Relaxed surfaces of VW3 (Fm-3m)

Miller indices refer to the conventional cell with roughly a = 6.3 Å. A slab's termination, or an adsorbate's site, needn't be the most stable one. Unless it was free, the lattice is the bulk crystal's, which may come from another functional.

A (110) slab (4 V and 12 W atoms), relaxed in RPBE:
16
Lattice="4.4577 0 0 0 6.3042 0 0 0 21.4266" pbc="T T F"
V 0 0 7.45
W 2.229 1.577 7.435
W 0 3.152 7.44
W 2.229 4.727 7.435
W 2.229 0 9.597
W 0 1.578 9.594
V 2.229 3.152 9.583
W 0 4.726 9.594
V 0 0 11.843
W 2.229 1.574 11.832
W 0 3.152 11.829
W 2.229 4.73 11.832
W 2.229 0 13.987
W 0 1.575 13.991
V 2.229 3.152 13.977
W 0 4.729 13.991

A (110) slab with Cl added as an adsorbate (1 Cl, 8 V and 24 W atoms), relaxed in RPBE with the first 16 atoms held:
33
Lattice="4.4577 6.3042 0 -4.4577 6.3042 0 0 0 21.4266" pbc="T T F"
V 0 0 6.2
W 0 3.152 6.19
W -2.229 4.727 6.185
W 2.229 4.727 6.185
V 0 6.304 6.2
W -2.229 7.881 6.185
W 2.229 7.881 6.185
W 0 9.456 6.19
W 0 1.578 8.344
V -2.229 3.152 8.333
V 2.229 3.152 8.333
W 0 4.726 8.344
W -2.229 6.304 8.347
W 2.229 6.304 8.347
W 0 7.882 8.344
W 0 11.031 8.344
W -0.006 3.152 10.598
W -2.222 4.729 10.586
W 2.222 4.73 10.584
V 0.004 6.315 10.573
W -2.236 7.879 10.584
W 2.236 7.88 10.586
W 0.003 9.456 10.573
V 0.004 12.597 10.573
W -2.242 6.32 12.728
W 2.215 6.289 12.728
W 0.015 7.86 12.723
V -2.174 9.456 12.729
W 0.015 11.052 12.723
W 0.013 1.544 12.784
W 0.013 4.76 12.784
V 2.176 9.456 12.779
Cl -0.663 3.152 14.653

A (110) slab with Cl added as an adsorbate (1 Cl, 8 V and 24 W atoms), relaxed in RPBE with the first 16 atoms held:
33
Lattice="4.4577 6.3042 0 -4.4577 6.3042 0 0 0 21.4266" pbc="T T F"
V 0 0 6.2
W 0 3.152 6.19
W -2.229 4.727 6.185
W 2.229 4.727 6.185
V 0 6.304 6.2
W -2.229 7.881 6.185
W 2.229 7.881 6.185
W 0 9.456 6.19
W 0 1.578 8.344
V -2.229 3.152 8.333
V 2.229 3.152 8.333
W 0 4.726 8.344
W -2.229 6.304 8.347
W 2.229 6.304 8.347
W 0 7.882 8.344
W 0 11.031 8.344
W 0.004 3.151 10.581
W -2.234 4.722 10.566
W 2.224 4.733 10.57
V -4.455 6.304 10.599
V -0.003 6.306 10.601
W -2.226 7.872 10.602
W 2.229 7.879 10.578
W -0.006 9.452 10.584
W -0.065 1.587 12.747
V -2.244 3.175 12.71
W 0.014 4.724 12.73
W 2.214 6.299 12.731
W 0.007 11.055 12.726
V 2.212 3.19 12.762
W -2.249 6.276 12.762
W 0.05 7.898 12.779
Cl -1.651 7.954 14.66

A (110) slab with Cl added as an adsorbate (1 Cl, 8 V and 24 W atoms), relaxed in RPBE with the first 16 atoms held:
33
Lattice="4.4577 6.3042 0 -4.4577 6.3042 0 0 0 21.4266" pbc="T T F"
V 0 0 6.2
W 0 3.152 6.19
W -2.229 4.727 6.185
W 2.229 4.727 6.185
V 0 6.304 6.2
W -2.229 7.881 6.185
W 2.229 7.881 6.185
W 0 9.456 6.19
W 0 1.578 8.344
V -2.229 3.152 8.333
V 2.229 3.152 8.333
W 0 4.726 8.344
W -2.229 6.304 8.347
W 2.229 6.304 8.347
W 0 7.882 8.344
W 0 11.031 8.344
W 0 3.152 10.593
W -2.219 4.726 10.587
W 2.219 4.726 10.587
V 0 6.321 10.566
W -2.239 7.882 10.587
W 2.239 7.882 10.587
W 0 9.456 10.577
V 0 12.592 10.566
W -2.228 6.304 12.728
W 2.228 6.304 12.728
W 0 7.868 12.717
W 0 11.044 12.717
W 0 1.516 12.776
W 0 4.788 12.776
V -2.197 9.456 12.776
V 2.197 9.456 12.776
Cl 0 3.152 14.687
